Relaxed surfaces of La7Ti8O24 (R32)

Miller indices refer to the conventional cell with roughly a = 11.1 Å, c = 13.6 Å. A slab's termination, or an adsorbate's site, needn't be the most stable one. Unless it was free, the lattice is the bulk crystal's, which may come from another functional.

A (10-11) slab (14 La, 48 O and 16 Ti atoms, net moment 9.7 μB), relaxed in r2SCAN with the first 38 atoms held:
78
Lattice="7.8472 0 0 -0.0644 7.8469 0 0 0 29.5974" pbc="T T F"
O 7.718 2.101 11.713
O 2.062 3.812 11.722
O 3.762 5.968 11.725
Ti 1.803 1.81 11.997
Ti 5.787 1.815 12.002
Ti 1.767 5.809 11.995
Ti 5.75 5.798 11.991
O 7.685 5.445 12.096
O 1.664 7.732 12.084
O 3.795 1.625 12.186
O 5.5 3.808 12.159
O 5.861 1.713 13.926
O 1.682 2.157 13.929
La 3.794 3.762 13.926
La 7.691 3.794 13.922
O 2.038 5.504 13.926
O 5.382 5.887 13.923
La 3.73 7.712 13.931
O 3.763 2.057 15.693
O 5.931 3.779 15.667
Ti 5.758 1.786 15.85
O 7.654 5.859 15.768
O 2.079 7.705 15.756
Ti 1.775 1.79 15.862
Ti 1.731 5.772 15.857
Ti 5.73 5.77 15.855
O 1.588 3.776 16.127
O 3.73 5.494 16.131
O 5.423 7.699 16.139
O 7.688 1.681 16.213
O 5.464 2.042 17.849
La 3.73 3.761 17.849
La 7.654 3.793 17.818
O 5.873 5.484 17.849
O 1.53 5.944 17.849
La 7.617 7.689 17.849
O 2.026 1.605 17.85
La 3.667 7.684 17.881
O 3.807 1.885 8.013
O 5.773 3.83 8.005
O 7.692 5.82 8.02
O 1.808 7.759 8.03
Ti 1.891 1.837 8.148
Ti 1.774 5.841 8.141
Ti 5.773 5.759 8.149
Ti 5.725 1.918 8.16
O 7.726 1.858 8.33
O 1.82 3.834 8.294
O 3.771 5.795 8.32
O 5.713 7.759 8.344
La 7.748 3.846 9.874
La 3.779 3.87 9.903
La 3.777 7.754 9.915
La 7.684 7.781 9.894
O 2.025 1.685 10.031
O 5.546 2.065 10.04
O 5.903 5.564 10.034
O 1.599 5.945 10.028
O 5.841 7.733 11.654
O 7.657 2.11 19.648
O 2.074 3.714 19.625
O 3.659 6.007 19.571
O 5.864 7.654 19.566
O 5.235 3.78 19.799
Ti 1.772 1.697 19.876
Ti 5.714 1.744 19.902
Ti 1.659 5.693 19.865
Ti 5.684 5.711 19.904
O 7.589 5.233 20.013
O 1.459 7.643 19.982
O 3.754 1.394 20.051
La 3.745 3.624 21.623
La 3.418 7.333 21.626
La 7.799 3.482 21.668
O 5.819 2.178 21.798
O 5.128 5.721 21.769
O 1.819 2.157 21.888
O 2.076 5.39 21.85

A (01-12) slab (14 La, 48 O and 16 Ti atoms, net moment 10 μB), relaxed in r2SCAN with the first 31 atoms held:
78
Lattice="7.8472 0 0 0 11.1431 0 0 0 26.4706" pbc="T T F"
La 3.859 0 11.828
La 7.783 0.044 11.828
O 3.859 2.441 11.828
Ti 1.859 2.831 11.829
Ti 5.859 2.831 11.826
O 7.783 2.955 11.828
La 3.859 5.565 11.828
O 3.859 8.043 11.828
Ti 1.867 8.307 11.824
Ti 5.851 8.307 11.831
O 7.783 8.714 11.828
O 6.002 1.223 13.04
O 2.126 9.923 13.038
O 2.207 4.274 13.118
O 5.925 6.88 13.125
O 5.564 9.611 13.346
O 1.658 1.55 13.365
O 5.552 4 13.386
O 1.747 7.193 13.44
Ti 5.822 5.577 14.542
O 7.749 10.819 14.454
Ti 1.832 0.005 14.639
Ti 5.815 0 14.627
O 3.827 0.308 14.559
La 3.796 2.764 14.612
La 7.746 2.789 14.594
Ti 1.84 5.572 14.554
O 3.827 5.88 14.622
La 3.859 8.335 14.568
La 7.755 8.361 14.587
O 7.752 5.247 14.726
O 1.854 1.827 8.089
O 5.806 3.81 8.09
O 1.892 7.345 8.14
O 5.82 9.349 8.06
O 0.03 5.386 8.85
Ti 1.99 0.209 8.995
O 3.879 0.156 9.042
Ti 5.914 10.945 9.003
La 4.005 2.739 9.076
La 0 2.877 9.114
Ti 5.935 5.403 9.101
O 3.846 5.733 9.127
La 3.934 8.288 9.057
La 0.045 8.417 9.094
O 7.811 10.981 9.089
Ti 1.898 5.775 9.188
O 2.1 3.937 10.147
O 5.975 7.222 10.111
O 6.004 1.603 10.202
O 2.106 9.506 10.214
O 1.753 1.109 10.724
O 5.51 4.332 10.663
O 1.769 6.717 10.715
O 5.634 10.005 10.704
O 5.87 1.661 15.675
O 2.004 3.945 15.701
O 5.952 7.201 15.71
O 1.991 9.49 15.71
O 1.797 1.27 16.122
O 5.522 9.87 16.108
O 5.582 4.407 16.247
O 1.688 6.694 16.212
O 3.736 8.017 17.212
La 3.849 0.049 17.349
Ti 5.836 2.527 17.335
O 3.773 2.679 17.315
Ti 1.839 2.965 17.281
O 7.696 3.067 17.257
La 3.779 5.615 17.316
La 7.69 5.584 17.325
Ti 1.858 8.617 17.334
Ti 5.853 8.195 17.385
O 7.799 8.296 17.394
O 1.865 4.563 18.281
O 5.764 6.581 18.34
O 5.619 1.148 18.382
O 2.256 9.931 18.418

A (21-31) slab (21 La, 72 O and 24 Ti atoms, net moment 14.9 μB), relaxed in r2SCAN with the first 51 atoms held:
117
Lattice="7.8472 0 0 -0.1932 17.4881 0 0 0 27.5195" pbc="T T F"
O 3.891 0.912 11.693
O 7.718 9.642 11.835
O 1.747 5.508 11.852
O 5.464 14.177 11.887
Ti 1.896 0.891 12.006
Ti 5.879 0.879 12.007
O 5.925 5.109 12.049
Ti 1.795 9.604 11.953
Ti 5.795 9.601 11.952
O 2.026 13.786 12.084
O 7.814 0.612 12.26
O 3.795 9.478 12.322
O 5.996 7.737 12.677
O 1.997 16.472 12.658
La 3.859 3.461 12.882
La 3.731 12.221 12.904
La 7.682 12.211 12.874
O 1.652 7.941 13.09
O 5.435 16.664 13.051
O 7.654 14.939 13.418
O 3.827 6.21 13.474
O 5.511 1.826 13.694
Ti 1.84 6.047 13.744
Ti 5.822 6.038 13.736
O 1.594 10.651 13.657
Ti 1.738 14.806 13.802
Ti 5.723 14.813 13.805
O 2.167 1.485 13.869
O 5.937 10.239 13.863
O 7.752 6.107 14.107
O 3.73 14.726 14.054
O 5.843 12.926 14.346
O 2.207 4.273 14.516
La 3.795 8.7 14.636
La 7.718 8.715 14.594
La 7.626 17.442 14.632
O 1.664 13.125 14.743
La 3.73 17.417 14.65
O 5.552 4.439 14.862
O 3.762 11.388 15.214
O 7.783 2.629 15.356
O 5.528 7.164 15.407
O 1.618 15.983 15.373
Ti 1.859 2.591 15.474
Ti 5.859 2.588 15.473
Ti 1.767 11.367 15.527
Ti 5.75 11.354 15.528
O 2.09 6.774 15.604
O 5.796 15.585 15.57
O 3.859 2.465 15.843
O 7.685 11.087 15.781
O 5.812 1.163 8.12
O -0.135 16.873 8.27
Ti 5.705 16.775 8.516
Ti 1.69 16.54 8.584
O 3.63 16.822 8.687
O 1.959 2.969 8.763
O 5.826 14.912 9.227
La 7.767 1.796 9.302
La 3.888 1.775 9.404
O 1.676 14.968 9.591
La 3.842 10.537 9.662
O 5.871 6.266 9.765
O -0.043 4.407 9.921
O 3.746 13.092 9.926
O 1.727 0.303 10.105
Ti 5.719 13.252 10.143
Ti 1.82 4.178 10.237
O 5.287 8.944 10.235
Ti 1.799 13.143 10.264
O 3.911 4.321 10.364
Ti 5.899 4.523 10.358
O 2.115 8.465 10.395
O 5.839 17.233 10.407
O 7.669 13.151 10.533
O 5.931 2.498 10.753
La -0.042 7.035 11.014
La 3.766 15.75 11.037
La 3.91 6.98 11.078
O 2.093 11.285 11.056
La 7.622 15.704 11.051
O 5.47 11.46 11.343
O 1.944 2.727 11.457
O 6.01 0.678 16.03
O 1.999 9.431 16.066
O 5.473 9.595 16.309
La -0.056 5.28 16.403
La 3.788 5.276 16.48
La 3.743 13.838 16.493
O 1.732 0.965 16.66
O 7.744 7.961 16.974
O 1.713 3.722 17.09
O 3.651 16.861 17.069
O 5.321 12.128 17.24
Ti 1.702 16.339 17.181
O 2.125 11.823 17.332
Ti 5.762 16.697 17.339
O 5.96 3.135 17.412
Ti 1.865 7.779 17.444
O 3.793 7.805 17.43
Ti 5.755 7.892 17.362
O -0.156 16.653 17.553
O 5.908 6.004 17.853
O 2.179 14.797 17.858
La -0.068 10.339 18.043
La 3.807 10.288 18.005
La 3.85 1.679 18.096
La 7.805 1.68 18.164
O 1.711 6.06 18.196
O 5.783 0.454 18.749
O 1.753 9.15 18.733
O 3.9 4.209 18.835
O 5.916 9.13 18.775
Ti 1.841 4.181 18.948
Ti 5.854 4.437 18.889
O 7.693 4.11 19.186
O 1.929 2.336 19.365
